Relaxed surfaces of CaCu7O12 (Im-3)

Miller indices refer to the conventional cell with roughly a = 7.3 Å. A slab's termination, or an adsorbate's site, needn't be the most stable one. Unless it was free, the lattice is the bulk crystal's, which may come from another functional.

A (110) slab (4 Ca, 28 Cu and 48 O atoms), relaxed in RPBE with the first 32 atoms held:
80
Lattice="7.4041 0 0 0 10.4709 0 0 0 24.7597" pbc="T T F"
O 0 0.731 10.935
O 3.702 5.967 10.935
Cu 1.851 0 11.026
Cu 5.553 0 11.026
Cu 0 2.618 11.026
Cu 3.702 2.618 11.026
Cu 1.851 5.235 11.026
Cu 5.553 5.235 11.026
Cu 0 7.853 11.026
Cu 3.702 7.853 11.026
O 0 4.504 11.116
O 3.702 9.74 11.116
O 2.432 1.629 12.014
O 4.972 1.629 12.014
O 1.27 6.865 12.014
O 6.134 6.865 12.014
O 2.304 4.338 12.745
O 5.1 4.338 12.745
O 1.398 9.573 12.745
O 6.006 9.573 12.745
O 0 2.708 12.912
O 3.702 7.944 12.912
Cu 0 0 13.643
Ca 3.702 0 13.643
Cu 1.851 2.618 13.643
Cu 5.553 2.618 13.643
Ca 0 5.235 13.643
Cu 3.702 5.235 13.643
Cu 1.851 7.853 13.643
Cu 5.553 7.853 13.643
O 3.702 2.527 14.375
O 0 7.763 14.375
O 1.395 4.129 7.5
O 6.009 4.129 7.5
O 2.307 9.365 7.5
O 5.097 9.365 7.5
O 3.702 2.833 7.69
O 0 8.069 7.69
Cu 0 5.095 8.272
Cu 3.702 10.33 8.272
Cu 1.891 2.586 8.396
Cu 5.513 2.586 8.396
Cu 1.811 7.822 8.396
Cu 5.593 7.822 8.396
Ca 3.702 5.057 8.514
Ca 0 10.292 8.514
O 2.267 0.85 9.039
O 5.137 0.85 9.039
O 0 2.338 9.027
O 1.435 6.086 9.039
O 5.969 6.086 9.039
O 3.702 7.573 9.027
O 2.413 3.629 10.118
O 4.991 3.629 10.118
O 1.289 8.864 10.118
O 6.115 8.864 10.118
O 1.391 0.927 14.492
O 6.013 0.927 14.492
O 2.311 6.162 14.492
O 5.093 6.162 14.492
O 1.266 3.66 15.395
O 6.138 3.66 15.395
O 2.436 8.895 15.395
O 4.968 8.895 15.395
Cu 3.702 2.492 16.284
Cu 0 2.559 16.278
Cu 1.937 5.214 16.306
Cu 5.467 5.214 16.306
Cu 0 7.728 16.284
Cu 3.702 7.795 16.278
Cu 1.765 10.449 16.306
Cu 5.639 10.449 16.306
O 3.702 0.651 16.415
O 0 5.886 16.415
O 3.702 4.317 16.61
O 0 9.552 16.61
O 1.33 1.582 17.13
O 6.075 1.582 17.13
O 2.373 6.818 17.13
O 5.032 6.818 17.13

A (110) slab (4 Ca, 28 Cu and 48 O atoms), relaxed in RPBE with the first 40 atoms held:
80
Lattice="7.4041 0 0 0 10.4709 0 0 0 24.7597" pbc="T T F"
O 1.395 4.129 6.25
O 6.009 4.129 6.25
O 2.307 9.365 6.25
O 5.097 9.365 6.25
O 3.702 2.833 6.44
O 0 8.069 6.44
Cu 0 5.095 7.022
Cu 3.702 10.33 7.022
Cu 1.891 2.586 7.146
Cu 5.513 2.586 7.146
Cu 1.811 7.822 7.146
Cu 5.593 7.822 7.146
Ca 3.702 5.057 7.264
Ca 0 10.292 7.264
O 2.267 0.85 7.789
O 5.137 0.85 7.789
O 0 2.338 7.777
O 1.435 6.086 7.789
O 5.969 6.086 7.789
O 3.702 7.573 7.777
O 2.413 3.629 8.868
O 4.991 3.629 8.868
O 1.289 8.864 8.868
O 6.115 8.864 8.868
O 0 0.731 9.685
O 3.702 5.967 9.685
Cu 1.851 0 9.776
Cu 5.553 0 9.776
Cu 0 2.618 9.776
Cu 3.702 2.618 9.776
Cu 1.851 5.235 9.776
Cu 5.553 5.235 9.776
Cu 0 7.853 9.776
Cu 3.702 7.853 9.776
O 0 4.504 9.866
O 3.702 9.74 9.866
O 2.432 1.629 10.764
O 4.972 1.629 10.764
O 1.27 6.865 10.764
O 6.134 6.865 10.764
O 2.29 4.336 11.588
O 5.114 4.336 11.588
O 1.412 9.572 11.588
O 5.992 9.572 11.588
O 0 2.769 11.68
O 3.702 8.004 11.68
Ca 3.702 0.013 12.411
Cu 0 0.058 12.381
Cu 1.858 2.641 12.426
Cu 5.546 2.641 12.426
Ca 0 5.248 12.411
Cu 3.702 5.293 12.381
Cu 1.844 7.877 12.426
Cu 5.56 7.877 12.426
O 3.702 2.461 13.196
O 0 7.697 13.196
O 1.381 0.975 13.251
O 6.023 0.975 13.251
O 2.321 6.211 13.251
O 5.083 6.211 13.251
O 1.266 3.689 14.208
O 6.138 3.689 14.208
O 2.436 8.924 14.208
O 4.968 8.924 14.208
Cu 3.702 2.502 15.094
Cu 0 2.585 15.077
Cu 1.935 5.232 15.108
Cu 5.469 5.232 15.108
Cu 0 7.737 15.094
Cu 3.702 7.82 15.077
Cu 1.767 10.468 15.108
Cu 5.637 10.468 15.108
O 3.702 0.666 15.272
O 0 5.901 15.272
O 3.702 4.336 15.393
O 0 9.572 15.393
O 1.324 1.599 15.923
O 6.081 1.599 15.923
O 2.378 6.835 15.923
O 5.026 6.835 15.923

A (110) slab (4 Ca, 28 Cu and 48 O atoms), relaxed in RPBE with the first 40 atoms held:
80
Lattice="7.4041 0 0 0 10.4709 0 0 0 24.7597" pbc="T T F"
O 1.33 1.582 6.38
O 6.075 1.582 6.38
O 2.373 6.818 6.38
O 5.032 6.818 6.38
O 3.702 4.317 6.9
O 0 9.552 6.9
O 3.702 0.651 7.095
O 0 5.886 7.095
Cu 3.702 2.492 7.226
Cu 0 2.559 7.231
Cu 1.937 5.214 7.203
Cu 5.467 5.214 7.203
Cu 0 7.728 7.226
Cu 3.702 7.795 7.231
Cu 1.765 10.449 7.203
Cu 5.639 10.449 7.203
O 1.266 3.66 8.114
O 6.138 3.66 8.114
O 2.436 8.895 8.114
O 4.968 8.895 8.114
O 1.391 0.927 9.018
O 6.013 0.927 9.018
O 2.311 6.162 9.018
O 5.093 6.162 9.018
O 3.702 2.527 9.135
O 0 7.763 9.135
Cu 0 0 9.866
Ca 3.702 0 9.866
Cu 1.851 2.618 9.866
Cu 5.553 2.618 9.866
Ca 0 5.235 9.866
Cu 3.702 5.235 9.866
Cu 1.851 7.853 9.866
Cu 5.553 7.853 9.866
O 0 2.708 10.598
O 3.702 7.944 10.598
O 2.304 4.338 10.764
O 5.1 4.338 10.764
O 1.398 9.573 10.764
O 6.006 9.573 10.764
O 2.451 1.608 11.538
O 4.953 1.608 11.538
O 1.251 6.843 11.538
O 6.153 6.843 11.538
Cu 3.702 2.69 12.427
Cu 0 7.926 12.427
Cu 1.861 0.027 12.502
Cu 5.543 0.027 12.502
Cu 0 2.618 12.542
O 0 4.506 12.487
Cu 1.841 5.263 12.502
Cu 5.563 5.263 12.502
Cu 3.702 7.853 12.542
O 3.702 9.741 12.487
O 0 0.747 12.586
O 3.702 5.982 12.586
O 2.416 3.664 13.378
O 4.988 3.664 13.378
O 1.286 8.899 13.378
O 6.118 8.899 13.378
O 2.265 0.874 14.511
O 5.139 0.874 14.511
O 0 2.343 14.522
O 1.437 6.109 14.511
O 5.967 6.109 14.511
O 3.702 7.579 14.522
Ca 3.702 5.076 15.005
Ca 0 10.311 15.005
Cu 1.894 2.605 15.138
Cu 5.51 2.605 15.138
Cu 1.808 7.841 15.138
Cu 5.596 7.841 15.138
Cu 0 5.117 15.261
Cu 3.702 10.352 15.261
O 3.702 2.862 15.837
O 0 8.097 15.837
O 1.398 4.151 16.025
O 6.006 4.151 16.025
O 2.304 9.387 16.025
O 5.101 9.387 16.025

A (110) slab with H added as an adsorbate (4 Ca, 28 Cu, 1 H and 48 O atoms), relaxed in RPBE with the first 40 atoms held:
81
Lattice="7.4041 0 0 0 10.4709 0 0 0 24.7597" pbc="T T F"
O 1.395 4.129 6.25
O 6.009 4.129 6.25
O 2.307 9.365 6.25
O 5.097 9.365 6.25
O 3.702 2.833 6.44
O 0 8.069 6.44
Cu 0 5.095 7.022
Cu 3.702 10.33 7.022
Cu 1.891 2.586 7.146
Cu 5.513 2.586 7.146
Cu 1.811 7.822 7.146
Cu 5.593 7.822 7.146
Ca 3.702 5.057 7.264
Ca 0 10.292 7.264
O 2.267 0.85 7.789
O 5.137 0.85 7.789
O 0 2.338 7.777
O 1.435 6.086 7.789
O 5.969 6.086 7.789
O 3.702 7.573 7.777
O 2.413 3.629 8.868
O 4.991 3.629 8.868
O 1.289 8.864 8.868
O 6.115 8.864 8.868
O 0 0.731 9.685
O 3.702 5.967 9.685
Cu 1.851 0 9.776
Cu 5.553 0 9.776
Cu 0 2.618 9.776
Cu 3.702 2.618 9.776
Cu 1.851 5.235 9.776
Cu 5.553 5.235 9.776
Cu 0 7.853 9.776
Cu 3.702 7.853 9.776
O 0 4.504 9.866
O 3.702 9.74 9.866
O 2.432 1.629 10.764
O 4.972 1.629 10.764
O 1.27 6.865 10.764
O 6.134 6.865 10.764
O 5.132 4.34 11.63
O 2.296 4.353 11.587
O 1.418 9.59 11.596
O 5.978 9.562 11.631
O 7.385 2.785 11.686
O 3.721 8.025 11.691
Ca 3.699 0.06 12.385
Cu 7.398 0.055 12.401
Cu 1.84 2.658 12.397
Cu 3.713 5.3 12.403
Ca 7.397 5.296 12.382
Cu 1.868 7.89 12.399
Cu 5.542 2.633 12.457
Cu 5.562 7.868 12.457
O 1.348 1.018 13.247
O 3.683 2.479 13.182
O 2.339 6.247 13.241
O 0.021 7.712 13.175
O 5.995 0.939 13.279
O 5.082 6.21 13.307
O 1.161 3.756 14.135
O 2.568 8.997 14.148
O 5.97 3.496 14.418
O 5.171 8.747 14.499
Cu 1.929 0.018 15.134
Cu 3.461 2.506 15.09
Cu 0.087 2.572 15.103
Cu 5.403 5.156 15.141
Cu 1.785 5.262 15.096
Cu 0.238 7.74 15.076
Cu 5.76 10.435 15.141
O 3.76 0.673 15.222
O 7.328 5.89 15.204
Cu 3.626 7.857 15.153
O 3.507 4.35 15.411
O 0.227 9.579 15.408
O 1.594 1.736 15.892
O 2.111 6.986 15.884
O 6.36 1.448 16.018
O 4.746 6.691 16.202
H 4.107 6.305 16.833

A (110) slab with H added as an adsorbate (4 Ca, 28 Cu, 1 H and 48 O atoms), relaxed in RPBE with the first 40 atoms held:
81
Lattice="7.4041 0 0 0 10.4709 0 0 0 24.7597" pbc="T T F"
O 1.33 1.582 6.38
O 6.075 1.582 6.38
O 2.373 6.818 6.38
O 5.032 6.818 6.38
O 3.702 4.317 6.9
O 0 9.552 6.9
O 3.702 0.651 7.095
O 0 5.886 7.095
Cu 3.702 2.492 7.226
Cu 0 2.559 7.231
Cu 1.937 5.214 7.203
Cu 5.467 5.214 7.203
Cu 0 7.728 7.226
Cu 3.702 7.795 7.231
Cu 1.765 10.449 7.203
Cu 5.639 10.449 7.203
O 1.266 3.66 8.114
O 6.138 3.66 8.114
O 2.436 8.895 8.114
O 4.968 8.895 8.114
O 1.391 0.927 9.018
O 6.013 0.927 9.018
O 2.311 6.162 9.018
O 5.093 6.162 9.018
O 3.702 2.527 9.135
O 0 7.763 9.135
Cu 0 0 9.866
Ca 3.702 0 9.866
Cu 1.851 2.618 9.866
Cu 5.553 2.618 9.866
Ca 0 5.235 9.866
Cu 3.702 5.235 9.866
Cu 1.851 7.853 9.866
Cu 5.553 7.853 9.866
O 0 2.708 10.598
O 3.702 7.944 10.598
O 2.304 4.338 10.764
O 5.1 4.338 10.764
O 1.398 9.573 10.764
O 6.006 9.573 10.764
O 2.45 1.618 11.546
O 4.954 1.618 11.546
O 1.252 6.842 11.539
O 6.152 6.842 11.539
Cu 0 7.923 12.429
Cu 1.86 0.032 12.497
Cu 5.544 0.032 12.497
Cu 0 2.627 12.528
Cu 3.702 2.691 12.455
O 0 4.517 12.488
Cu 1.837 5.264 12.507
Cu 5.567 5.264 12.507
Cu 3.702 7.861 12.545
O 3.702 9.751 12.493
O 0 0.753 12.579
O 3.702 5.984 12.601
O 2.422 3.668 13.42
O 4.982 3.668 13.42
O 1.287 8.902 13.377
O 6.117 8.902 13.377
O 2.247 0.906 14.492
O 5.157 0.906 14.492
O 0 2.378 14.503
O 1.434 6.142 14.547
O 5.97 6.142 14.547
O 3.702 7.603 14.532
Ca 3.702 5.132 14.938
Ca 0 10.322 14.964
Cu 1.812 2.628 15.165
Cu 5.592 2.628 15.165
Cu 1.81 7.874 15.16
Cu 5.594 7.874 15.16
Cu 3.702 10.39 15.24
Cu 0 5.164 15.303
O 0 8.138 15.864
O 3.702 2.839 15.95
O 2.309 9.431 16.029
O 5.095 9.431 16.029
O 1.366 4.169 16.066
O 6.038 4.169 16.066
H 3.702 2.875 16.924

A (110) slab (4 Ca, 28 Cu and 48 O atoms), relaxed in RPBE with the first 40 atoms held:
80
Lattice="7.4041 0 0 0 10.4709 0 0 0 24.7597" pbc="T T F"
O 1.395 4.129 6.25
O 6.009 4.129 6.25
O 2.307 9.365 6.25
O 5.097 9.365 6.25
O 3.702 2.833 6.44
O 0 8.069 6.44
Cu 0 5.095 7.022
Cu 3.702 10.33 7.022
Cu 1.891 2.586 7.146
Cu 5.513 2.586 7.146
Cu 1.811 7.822 7.146
Cu 5.593 7.822 7.146
Ca 3.702 5.057 7.264
Ca 0 10.292 7.264
O 2.267 0.85 7.789
O 5.137 0.85 7.789
O 0 2.338 7.777
O 1.435 6.086 7.789
O 5.969 6.086 7.789
O 3.702 7.573 7.777
O 2.413 3.629 8.868
O 4.991 3.629 8.868
O 1.289 8.864 8.868
O 6.115 8.864 8.868
O 0 0.731 9.685
O 3.702 5.967 9.685
Cu 1.851 0 9.776
Cu 5.553 0 9.776
Cu 0 2.618 9.776
Cu 3.702 2.618 9.776
Cu 1.851 5.235 9.776
Cu 5.553 5.235 9.776
Cu 0 7.853 9.776
Cu 3.702 7.853 9.776
O 0 4.504 9.866
O 3.702 9.74 9.866
O 2.432 1.629 10.764
O 4.972 1.629 10.764
O 1.27 6.865 10.764
O 6.134 6.865 10.764
O 5.134 4.334 11.642
O 2.291 4.353 11.597
O 1.41 9.588 11.596
O 5.973 9.569 11.64
O 7.382 2.792 11.696
O 3.723 8.027 11.696
Ca 3.698 0.068 12.364
Cu 7.395 0.061 12.409
Cu 1.832 2.662 12.411
Ca 0.002 5.303 12.363
Cu 3.712 5.296 12.41
Cu 1.87 7.897 12.411
Cu 5.535 2.634 12.458
Cu 5.571 7.87 12.459
O 1.361 1.015 13.244
O 3.666 2.479 13.189
O 2.341 6.249 13.245
O 0.037 7.713 13.189
O 6.002 0.961 13.288
O 5.103 6.197 13.29
O 1.091 3.804 14.162
O 2.61 9.04 14.159
O 5.214 8.75 14.543
O 5.892 3.514 14.55
Cu 1.948 0.061 15.123
Cu 3.536 2.547 15.11
Cu 1.754 5.297 15.123
Cu 0.169 7.782 15.111
Cu 0.055 2.611 15.155
Cu 5.347 5.22 15.188
Cu 3.648 7.846 15.151
Cu 5.76 10.454 15.185
O 3.808 0.702 15.289
O 7.297 5.938 15.295
O 3.479 4.391 15.406
O 0.225 9.625 15.405
O 1.601 1.775 15.857
O 2.102 7.011 15.857
O 6.363 1.462 16.074
O 4.742 6.7 16.075

A (110) slab with CO added as an adsorbate (1 C, 4 Ca, 28 Cu and 49 O atoms), relaxed in RPBE with the first 40 atoms held:
82
Lattice="7.4041 0 0 0 10.4709 0 0 0 24.7597" pbc="T T F"
O 1.395 4.129 6.25
O 6.009 4.129 6.25
O 2.307 9.365 6.25
O 5.097 9.365 6.25
O 3.702 2.833 6.44
O 0 8.069 6.44
Cu 0 5.095 7.022
Cu 3.702 10.33 7.022
Cu 1.891 2.586 7.146
Cu 5.513 2.586 7.146
Cu 1.811 7.822 7.146
Cu 5.593 7.822 7.146
Ca 3.702 5.057 7.264
Ca 0 10.292 7.264
O 2.267 0.85 7.789
O 5.137 0.85 7.789
O 0 2.338 7.777
O 1.435 6.086 7.789
O 5.969 6.086 7.789
O 3.702 7.573 7.777
O 2.413 3.629 8.868
O 4.991 3.629 8.868
O 1.289 8.864 8.868
O 6.115 8.864 8.868
O 0 0.731 9.685
O 3.702 5.967 9.685
Cu 1.851 0 9.776
Cu 5.553 0 9.776
Cu 0 2.618 9.776
Cu 3.702 2.618 9.776
Cu 1.851 5.235 9.776
Cu 5.553 5.235 9.776
Cu 0 7.853 9.776
Cu 3.702 7.853 9.776
O 0 4.504 9.866
O 3.702 9.74 9.866
O 2.432 1.629 10.764
O 4.972 1.629 10.764
O 1.27 6.865 10.764
O 6.134 6.865 10.764
O 2.278 4.335 11.6
O 5.126 4.335 11.6
O 1.406 9.6 11.613
O 5.998 9.6 11.613
O 0 2.775 11.693
O 3.702 8 11.674
Ca 3.702 0.017 12.406
Cu 0 0.081 12.437
Cu 1.846 2.641 12.421
Cu 5.558 2.641 12.421
Ca 0 5.262 12.4
Cu 3.702 5.29 12.384
Cu 1.842 7.881 12.42
Cu 5.562 7.881 12.42
O 3.702 2.459 13.152
O 2.32 6.211 13.247
O 5.084 6.211 13.247
O 0 7.679 13.198
O 1.357 1.019 13.333
O 6.047 1.019 13.333
O 2.451 8.919 14.135
O 4.953 8.919 14.135
O 1.323 3.676 14.287
O 6.082 3.676 14.287
Cu 3.702 2.563 15.009
Cu 3.702 7.829 15.038
Cu 0 2.689 15.117
Cu 1.924 5.27 15.131
Cu 5.48 5.27 15.131
Cu 0 7.722 15.106
Cu 1.808 10.414 15.124
Cu 5.596 10.414 15.124
O 3.702 0.723 15.252
O 0 5.895 15.287
O 0 9.559 15.339
O 3.702 4.381 15.387
O 2.354 6.896 15.91
O 5.05 6.896 15.91
O 1.099 1.542 16.297
O 6.305 1.542 16.297
C 0 1.147 17.008
O 0 0.58 18.071

A (110) slab with CO added as an adsorbate (1 C, 4 Ca, 28 Cu and 49 O atoms), relaxed in RPBE with the first 40 atoms held:
82
Lattice="7.4041 0 0 0 10.4709 0 0 0 24.7597" pbc="T T F"
O 1.395 4.129 6.25
O 6.009 4.129 6.25
O 2.307 9.365 6.25
O 5.097 9.365 6.25
O 3.702 2.833 6.44
O 0 8.069 6.44
Cu 0 5.095 7.022
Cu 3.702 10.33 7.022
Cu 1.891 2.586 7.146
Cu 5.513 2.586 7.146
Cu 1.811 7.822 7.146
Cu 5.593 7.822 7.146
Ca 3.702 5.057 7.264
Ca 0 10.292 7.264
O 2.267 0.85 7.789
O 5.137 0.85 7.789
O 0 2.338 7.777
O 1.435 6.086 7.789
O 5.969 6.086 7.789
O 3.702 7.573 7.777
O 2.413 3.629 8.868
O 4.991 3.629 8.868
O 1.289 8.864 8.868
O 6.115 8.864 8.868
O 0 0.731 9.685
O 3.702 5.967 9.685
Cu 1.851 0 9.776
Cu 5.553 0 9.776
Cu 0 2.618 9.776
Cu 3.702 2.618 9.776
Cu 1.851 5.235 9.776
Cu 5.553 5.235 9.776
Cu 0 7.853 9.776
Cu 3.702 7.853 9.776
O 0 4.504 9.866
O 3.702 9.74 9.866
O 2.432 1.629 10.764
O 4.972 1.629 10.764
O 1.27 6.865 10.764
O 6.134 6.865 10.764
O 2.284 4.328 11.597
O 5.133 4.343 11.604
O 1.408 9.596 11.62
O 5.997 9.605 11.605
O 0.005 2.774 11.694
O 3.69 8.004 11.674
Ca 3.692 0.023 12.401
Cu 0.002 0.079 12.438
Cu 1.853 2.637 12.429
Cu 5.566 2.643 12.418
Ca 0 5.27 12.404
Cu 3.701 5.291 12.382
Cu 1.838 7.878 12.44
Cu 5.554 7.887 12.396
O 3.718 2.455 13.152
O 5.063 6.234 13.243
O 0.002 7.689 13.192
O 1.363 1.003 13.345
O 6.052 1.025 13.325
O 2.301 6.189 13.251
O 4.926 8.957 14.105
O 2.423 8.862 14.18
O 1.377 3.643 14.316
O 6.118 3.67 14.278
Cu 3.719 2.559 15.011
Cu 3.765 7.826 15.042
Cu 0.02 2.678 15.125
Cu 1.994 5.27 15.107
Cu 7.154 7.703 15.087
Cu 1.761 10.38 15.116
Cu 5.549 10.436 15.13
Cu 5.538 5.25 15.151
O 7.39 5.88 15.229
O 3.701 0.722 15.253
O 7.274 9.543 15.335
O 3.769 4.372 15.395
O 2.511 6.817 15.936
O 5.205 6.959 15.896
O 1.085 1.498 16.304
O 6.291 1.556 16.299
C 7.379 1.131 17.012
O 7.361 0.566 18.076

A (110) slab with CO added as an adsorbate (1 C, 4 Ca, 28 Cu and 49 O atoms), relaxed in RPBE with the first 40 atoms held:
82
Lattice="7.4041 0 0 0 10.4709 0 0 0 24.7597" pbc="T T F"
O 1.33 1.582 6.38
O 6.075 1.582 6.38
O 2.373 6.818 6.38
O 5.032 6.818 6.38
O 3.702 4.317 6.9
O 0 9.552 6.9
O 3.702 0.651 7.095
O 0 5.886 7.095
Cu 3.702 2.492 7.226
Cu 0 2.559 7.231
Cu 1.937 5.214 7.203
Cu 5.467 5.214 7.203
Cu 0 7.728 7.226
Cu 3.702 7.795 7.231
Cu 1.765 10.449 7.203
Cu 5.639 10.449 7.203
O 1.266 3.66 8.114
O 6.138 3.66 8.114
O 2.436 8.895 8.114
O 4.968 8.895 8.114
O 1.391 0.927 9.018
O 6.013 0.927 9.018
O 2.311 6.162 9.018
O 5.093 6.162 9.018
O 3.702 2.527 9.135
O 0 7.763 9.135
Cu 0 0 9.866
Ca 3.702 0 9.866
Cu 1.851 2.618 9.866
Cu 5.553 2.618 9.866
Ca 0 5.235 9.866
Cu 3.702 5.235 9.866
Cu 1.851 7.853 9.866
Cu 5.553 7.853 9.866
O 0 2.708 10.598
O 3.702 7.944 10.598
O 2.304 4.338 10.764
O 5.1 4.338 10.764
O 1.398 9.573 10.764
O 6.006 9.573 10.764
O 2.451 1.614 11.538
O 4.953 1.614 11.538
O 1.256 6.862 11.557
O 6.148 6.862 11.557
Cu 3.702 2.687 12.435
Cu 0 7.942 12.441
O 3.702 9.761 12.436
Cu 1.878 0.038 12.492
Cu 5.526 0.038 12.492
Cu 0 2.625 12.539
O 0 4.498 12.46
Cu 1.842 5.248 12.509
Cu 5.562 5.248 12.509
Cu 3.702 7.858 12.531
O 0 0.754 12.594
O 3.702 5.986 12.594
O 2.423 3.649 13.398
O 4.981 3.649 13.398
O 1.3 8.941 13.415
O 6.104 8.941 13.415
O 1.42 6.043 14.405
O 5.984 6.043 14.405
O 0 2.388 14.54
O 3.702 7.688 14.482
O 2.257 0.889 14.595
O 5.147 0.889 14.595
Ca 0 10.415 14.88
Ca 3.702 5.094 15.042
Cu 1.742 7.809 15.017
Cu 5.662 7.809 15.017
Cu 1.89 2.63 15.189
Cu 5.514 2.63 15.189
Cu 0 5.079 15.223
Cu 3.702 0.076 15.434
O 0 8.137 15.713
O 3.702 2.88 15.902
O 1.411 4.183 16.046
O 5.993 4.183 16.046
O 2.606 9.361 16.498
O 4.798 9.361 16.498
C 3.702 8.738 16.991
O 3.702 7.751 17.701

A (110) slab (4 Ca, 28 Cu and 48 O atoms, net moment 1.8 μB), relaxed in r2SCAN with the first 40 atoms held:
80
Lattice="7.2131 0 0 0 10.2009 0 0 0 24.5123" pbc="T T F"
O 2.474 1.475 6.341
O 1.132 6.576 6.341
O 5.113 1.662 6.368
O 5.707 6.762 6.368
O 7.034 4.202 6.873
O 3.786 9.303 6.873
O 7.195 0.61 7.209
Cu 6.913 2.404 7.218
Cu 3.681 2.499 7.211
Cu 1.609 5.041 7.213
Cu 5.393 5.086 7.16
O 3.625 5.71 7.209
Cu 3.907 7.505 7.218
Cu 7.139 7.6 7.211
Cu 1.997 10.142 7.213
Cu 5.427 10.186 7.16
O 2.298 3.45 8.017
O 1.308 8.55 8.017
O 4.82 3.58 8.12
O 6 8.681 8.12
O 2.236 0.868 8.924
O 4.93 0.926 8.924
O 1.371 5.969 8.924
O 5.889 6.026 8.924
O 0 2.472 9.061
O 3.607 7.573 9.061
Ca 0 0 9.77
Cu 3.607 0 9.77
Cu 1.803 2.55 9.77
Cu 5.41 2.55 9.77
Cu 0 5.1 9.77
Ca 3.607 5.1 9.77
Cu 1.803 7.651 9.77
Cu 5.41 7.651 9.77
O 3.607 2.628 10.479
O 0 7.728 10.479
O 1.357 4.219 10.652
O 5.856 4.219 10.652
O 2.249 9.319 10.652
O 4.964 9.319 10.652
O 1.246 1.574 11.366
O 5.978 1.567 11.363
O 2.361 6.675 11.366
O 4.842 6.667 11.363
Cu 7.212 2.588 12.243
Cu 3.608 7.688 12.243
Cu 1.794 0.016 12.329
Cu 5.42 0.011 12.326
O 3.609 4.376 12.306
Cu 1.813 5.116 12.329
Cu 5.399 5.112 12.326
O 7.211 9.477 12.306
O 3.613 0.694 12.386
Cu 3.615 2.526 12.353
O 7.207 5.795 12.386
Cu 7.205 7.627 12.353
O 1.254 3.524 13.192
O 5.953 3.526 13.179
O 2.352 8.624 13.192
O 4.866 8.626 13.179
O 1.391 0.819 14.157
O 5.82 0.82 14.169
O 2.216 5.92 14.157
O 4.999 5.921 14.169
O 3.607 2.296 14.258
O 0 7.397 14.258
Cu 1.754 2.517 14.825
Cu 5.448 2.507 14.842
Ca 7.206 4.928 14.784
Cu 1.853 7.618 14.825
Cu 5.371 7.607 14.842
Ca 3.614 10.029 14.784
Cu 3.608 4.94 14.935
Cu 7.212 10.04 14.935
O 0.004 2.702 15.53
O 3.603 7.802 15.53
O 2.236 4.017 15.719
O 4.982 4.015 15.723
O 1.371 9.117 15.719
O 5.838 9.115 15.723

A (110) slab with H2O added as an adsorbate (4 Ca, 28 Cu, 2 H and 49 O atoms, net moment 1.3 μB), relaxed in r2SCAN with the first 40 atoms held:
83
Lattice="7.2131 0 0 0 10.2009 0 0 0 24.5123" pbc="T T F"
O 2.237 4.026 6.281
O 4.98 4.022 6.279
O 1.369 9.126 6.281
O 5.84 9.123 6.279
O 0.004 2.707 6.471
O 3.602 7.807 6.471
Cu 3.608 4.949 7.069
Cu 7.212 10.049 7.069
Cu 1.758 2.523 7.176
Cu 5.443 2.514 7.163
Ca 7.208 4.94 7.223
Cu 1.849 7.624 7.176
Cu 5.376 7.615 7.163
Ca 3.612 10.041 7.223
O 5.824 0.826 7.848
O 3.606 2.322 7.766
O 4.996 5.926 7.848
O 0.001 7.422 7.766
O 1.386 0.824 7.859
O 2.221 5.924 7.859
O 1.258 3.519 8.795
O 5.955 3.527 8.805
O 2.348 8.619 8.795
O 4.865 8.627 8.805
O 3.607 0.709 9.614
O 0 5.809 9.614
Cu 1.803 0 9.692
Cu 5.41 0 9.692
Cu 0 2.55 9.692
Cu 3.607 2.55 9.692
Cu 1.803 5.1 9.692
Cu 5.41 5.1 9.692
Cu 0 7.651 9.692
Cu 3.607 7.651 9.692
O 3.607 4.392 9.77
O 0 9.492 9.77
O 1.247 1.591 10.652
O 5.966 1.591 10.652
O 2.359 6.691 10.652
O 4.854 6.691 10.652
O 1.361 4.252 11.409
O 5.85 4.255 11.413
O 2.248 9.306 11.371
O 4.984 9.312 11.389
O 3.603 2.675 11.525
O 7.212 7.764 11.549
Ca 0.001 0.018 12.222
Cu 3.611 0.047 12.171
Cu 1.795 2.573 12.24
Cu 5.415 2.573 12.226
Cu 7.211 5.171 12.244
Cu 1.812 7.66 12.246
Ca 3.597 5.104 12.31
Cu 5.406 7.659 12.252
O 2.259 0.924 13.035
O 4.94 0.937 13.048
O 0.009 2.402 12.978
O 3.615 7.496 12.999
O 1.313 6.05 13.172
O 5.9 6.055 13.178
O 4.832 3.539 13.843
O 2.372 3.5 13.877
O 1.307 8.663 13.923
O 5.879 8.62 13.989
Cu 0.021 7.707 14.734
Cu 1.888 0.042 14.773
Cu 5.355 0.004 14.816
O 7.195 0.542 14.842
Cu 7.028 2.328 14.831
Cu 3.645 2.482 14.756
Cu 1.618 4.937 14.818
Cu 5.505 5.011 14.835
Cu 3.593 7.551 14.813
O 3.593 5.715 14.897
O 3.613 9.426 15.012
O 7.129 4.091 15.152
O 2.345 1.558 15.641
O 5.046 1.634 15.625
O 0.747 6.439 15.927
O 6.558 6.488 15.967
O 3.43 7.62 16.768
H 3.293 8.58 16.863
H 2.618 7.165 17.034
